Relaxed structures: F-43m TiCoSb(100) on P4/nmm CaHCl(001)

4 cells of TiCoSb(100) on 5 of CaHCl(001), with [01-1] along [120]; the film is strained by +3.1% and +3.1% in the plane and −1.3% along its normal. The learned potential PET-MAD placed the film on the substrate, for up to three pairs of terminations. DFT then relaxed up to 6 Å on each side of the interface, with the rest of the substrate held and the rest of the film rigid, and the same atoms of each slab alone.

The interface (30 Ca, 30 Cl, 32 Co, 30 H, 32 Sb and 32 Ti atoms), relaxed in r2SCAN+rVV10:
186
Lattice="3.8077 7.6155 0 -7.6155 3.8077 0 0 0 56" pbc="T T F"
Cl -5.71 3.813 6.556
Cl -1.902 3.813 6.556
Cl 1.905 3.813 6.556
Cl -1.902 7.621 6.556
Cl 1.905 7.621 6.556
Ca -3.806 1.907 7.704
Ca 0.002 1.907 7.704
Ca -3.806 5.715 7.704
Ca 0.002 5.715 7.704
Ca -3.806 9.522 7.704
H -0.001 0.002 9.013
H -1.905 1.907 9.013
H -3.809 3.809 9.013
H -0.001 3.809 9.013
H -5.713 5.715 9.013
H -1.905 5.715 9.013
H 1.902 5.715 9.013
H -3.809 7.617 9.013
H -0.001 7.617 9.013
H -1.905 9.523 9.013
Ca -5.714 3.81 10.325
Ca -1.906 3.811 10.325
Ca 1.901 3.81 10.325
Ca -1.906 7.618 10.325
Ca 1.901 7.618 10.325
Cl -3.808 1.904 11.384
Cl 0 1.904 11.384
Cl -3.808 5.712 11.384
Cl 0 5.712 11.384
Cl -3.808 9.519 11.384
Cl -5.712 3.808 13.428
Cl -1.904 3.808 13.428
Cl 1.904 3.808 13.428
Cl -1.904 7.615 13.428
Cl 1.904 7.615 13.428
Ca -3.808 1.904 14.487
Ca 0 1.904 14.487
Ca -3.808 5.712 14.487
Ca 0 5.712 14.487
Ca -3.808 9.519 14.487
H 0 0 15.81
H -1.904 1.904 15.81
H -3.808 3.808 15.81
H 0 3.808 15.81
H -5.712 5.712 15.81
H -1.904 5.712 15.81
H 1.904 5.712 15.81
H -3.808 7.615 15.81
H 0 7.615 15.81
H -1.904 9.519 15.81
Ca -5.712 3.808 17.132
Ca -1.904 3.808 17.132
Ca 1.904 3.808 17.132
Ca -1.904 7.615 17.132
Ca 1.904 7.615 17.132
Cl -3.808 1.904 18.192
Cl 0 1.904 18.192
Cl -3.808 5.712 18.192
Cl 0 5.712 18.192
Cl -3.808 9.519 18.192
Cl -5.712 3.808 20.235
Cl -1.904 3.808 20.235
Cl 1.904 3.808 20.235
Cl -1.904 7.615 20.235
Cl 1.904 7.615 20.235
Ca -3.804 1.929 21.287
Ca -0.015 1.913 21.289
Ca -3.812 5.708 21.316
Ca 0.008 5.702 21.307
Ca -3.817 9.515 21.29
H -1.905 1.917 22.641
H -3.819 3.809 22.589
H -5.775 5.714 22.637
H -1.875 5.716 22.578
H 1.91 5.715 22.589
H -3.82 7.617 22.568
H -0.002 7.67 22.611
H -1.908 9.539 22.645
H -0.008 0.004 22.653
H -0.003 3.775 22.651
Ca -1.915 7.59 23.843
Ca -5.711 3.849 23.923
Ca 1.882 7.627 23.903
Ca -1.902 3.847 23.999
Ca 1.892 3.797 23.958
Cl -3.776 5.727 24.881
Cl 0.064 5.784 24.958
Cl -3.878 9.391 24.967
Cl -3.825 2.104 25.071
Cl -0.155 1.819 25.256
Co -2.621 2.66 27.012
Co -4.34 8.514 27.041
Sb -1.423 4.67 28.051
Sb -5.303 6.379 28.073
Ti -0.586 1.786 28.211
Ti -4.148 3.551 28.235
Ti 1.548 5.421 28.201
Sb 0.425 8.181 28.165
Sb -3.21 10.43 28.184
Ti -2.545 7.49 28.318
Co 0.444 3.602 29.602
Co -3.336 5.547 29.638
Co 2.413 7.438 29.654
Co -1.422 9.282 29.679
Ti -1.438 4.551 31.018
Ti -5.232 6.484 31.025
Sb -0.463 1.71 31.07
Sb -4.284 3.614 31.074
Sb 1.427 5.517 31.059
Sb -2.367 7.407 31.107
Ti 0.495 8.376 31.05
Ti -3.324 10.265 31.057
Co -2.374 2.659 32.492
Co -6.182 4.563 32.492
Co -0.471 6.467 32.492
Co -4.278 8.371 32.492
Ti -0.471 1.708 33.933
Ti -4.278 3.611 33.933
Sb -1.422 4.563 33.933
Ti 1.433 5.515 33.933
Sb -5.23 6.467 33.933
Ti -2.374 7.419 33.933
Sb 0.481 8.371 33.933
Sb -3.326 10.275 33.933
Co 0.481 3.611 35.373
Co -3.326 5.515 35.373
Co 2.385 7.419 35.373
Co -1.422 9.323 35.373
Sb -0.471 1.708 36.814
Sb -4.278 3.611 36.814
Ti -1.422 4.563 36.814
Sb 1.433 5.515 36.814
Ti -5.23 6.467 36.814
Sb -2.374 7.419 36.814
Ti 0.481 8.371 36.814
Ti -3.326 10.275 36.814
Co -2.374 2.659 38.255
Co -6.182 4.563 38.255
Co -0.471 6.467 38.255
Co -4.278 8.371 38.255
Ti -0.471 1.708 39.695
Ti -4.278 3.611 39.695
Sb -1.422 4.563 39.695
Ti 1.433 5.515 39.695
Sb -5.23 6.467 39.695
Ti -2.374 7.419 39.695
Sb 0.481 8.371 39.695
Sb -3.326 10.275 39.695
Co 0.481 3.611 41.136
Co -3.326 5.515 41.136
Co 2.385 7.419 41.136
Co -1.422 9.323 41.136
Sb -0.471 1.708 42.576
Sb -4.278 3.611 42.576
Ti -1.422 4.563 42.576
Sb 1.433 5.515 42.576
Ti -5.23 6.467 42.576
Sb -2.374 7.419 42.576
Ti 0.481 8.371 42.576
Ti -3.326 10.275 42.576
Co -2.374 2.659 44.017
Co -6.182 4.563 44.017
Co -0.471 6.467 44.017
Co -4.278 8.371 44.017
Sb -1.419 4.566 45.417
Sb -5.229 6.463 45.416
Sb 0.482 8.367 45.416
Sb -3.322 10.277 45.417
Ti -0.468 1.707 45.488
Ti -4.276 3.611 45.488
Ti 1.436 5.514 45.488
Ti -2.372 7.418 45.488
Co 0.487 3.615 46.872
Co -3.324 5.519 46.871
Co 2.388 7.422 46.871
Co -1.417 9.326 46.872
Ti -1.326 4.751 48.202
Ti -5.318 6.284 48.198
Ti 0.393 8.188 48.198
Ti -3.23 10.463 48.202
Sb -0.639 1.798 48.437
Sb -4.102 3.53 48.436
Sb 1.61 5.433 48.436
Sb -2.543 7.51 48.437
Co -6.183 4.557 49.403
Co -0.472 6.461 49.403

The strained slab of F-43m TiCoSb(100) alone (32 Co, 32 Sb and 32 Ti atoms), relaxed in r2SCAN+rVV10:
96
Lattice="3.8077 7.6155 0 -7.6155 3.8077 0 0 0 35.84" pbc="T T F"
Co -2.373 2.671 6.83
Co -4.274 8.381 6.831
Sb -1.363 4.762 7.741
Sb -5.344 6.321 7.741
Sb 0.369 8.225 7.741
Sb -3.267 10.473 7.741
Ti -0.675 1.823 7.957
Ti -4.132 3.551 7.968
Ti 1.578 5.457 7.969
Ti -2.58 7.535 7.956
Co 0.458 3.643 9.316
Co -3.357 5.534 9.315
Co 2.355 7.437 9.316
Co -1.446 9.354 9.315
Ti -1.455 4.576 10.686
Ti -5.25 6.504 10.686
Ti 0.461 8.408 10.686
Ti -3.358 10.287 10.686
Sb -0.489 1.728 10.756
Sb -4.313 3.64 10.762
Sb 1.399 5.544 10.762
Sb -2.393 7.44 10.756
Co -2.401 2.684 12.158
Co -6.209 4.588 12.158
Co -0.497 6.492 12.158
Co -4.305 8.396 12.158
Ti -0.497 1.732 13.599
Ti -4.305 3.636 13.599
Sb -1.449 4.588 13.599
Ti 1.407 5.54 13.599
Sb -5.257 6.492 13.599
Ti -2.401 7.444 13.599
Sb 0.455 8.396 13.599
Sb -3.353 10.3 13.599
Co 0.455 3.636 15.04
Co -3.353 5.54 15.04
Co 2.359 7.444 15.04
Co -1.449 9.348 15.04
Sb -0.497 1.732 16.48
Sb -4.305 3.636 16.48
Ti -1.449 4.588 16.48
Sb 1.407 5.54 16.48
Ti -5.257 6.492 16.48
Sb -2.401 7.444 16.48
Ti 0.455 8.396 16.48
Ti -3.353 10.3 16.48
Co -2.401 2.684 17.921
Co -6.209 4.588 17.921
Co -0.497 6.492 17.921
Co -4.305 8.396 17.921
Ti -0.497 1.732 19.361
Ti -4.305 3.636 19.361
Sb -1.449 4.588 19.361
Ti 1.407 5.54 19.361
Sb -5.257 6.492 19.361
Ti -2.401 7.444 19.361
Sb 0.455 8.396 19.361
Sb -3.353 10.3 19.361
Co 0.455 3.636 20.802
Co -3.353 5.54 20.802
Co 2.359 7.444 20.802
Co -1.449 9.348 20.802
Sb -0.497 1.732 22.243
Sb -4.305 3.636 22.243
Ti -1.449 4.588 22.243
Sb 1.407 5.54 22.243
Ti -5.257 6.492 22.243
Sb -2.401 7.444 22.243
Ti 0.455 8.396 22.243
Ti -3.353 10.3 22.243
Co -2.401 2.684 23.683
Co -6.209 4.588 23.683
Co -0.497 6.492 23.683
Co -4.305 8.396 23.683
Sb -1.445 4.59 25.084
Sb -5.256 6.488 25.082
Sb 0.456 8.392 25.082
Sb -3.349 10.302 25.084
Ti -0.495 1.731 25.154
Ti -4.302 3.635 25.155
Ti 1.409 5.539 25.155
Ti -2.399 7.443 25.154
Co 0.46 3.639 26.538
Co -3.35 5.543 26.538
Co 2.362 7.447 26.538
Co -1.443 9.351 26.538
Ti -1.352 4.776 27.868
Ti -5.345 6.308 27.864
Ti 0.367 8.212 27.864
Ti -3.256 10.487 27.868
Sb -0.665 1.823 28.103
Sb -4.129 3.554 28.102
Sb 1.583 5.458 28.102
Sb -2.569 7.535 28.103
Co -6.21 4.582 29.07
Co -0.498 6.486 29.07
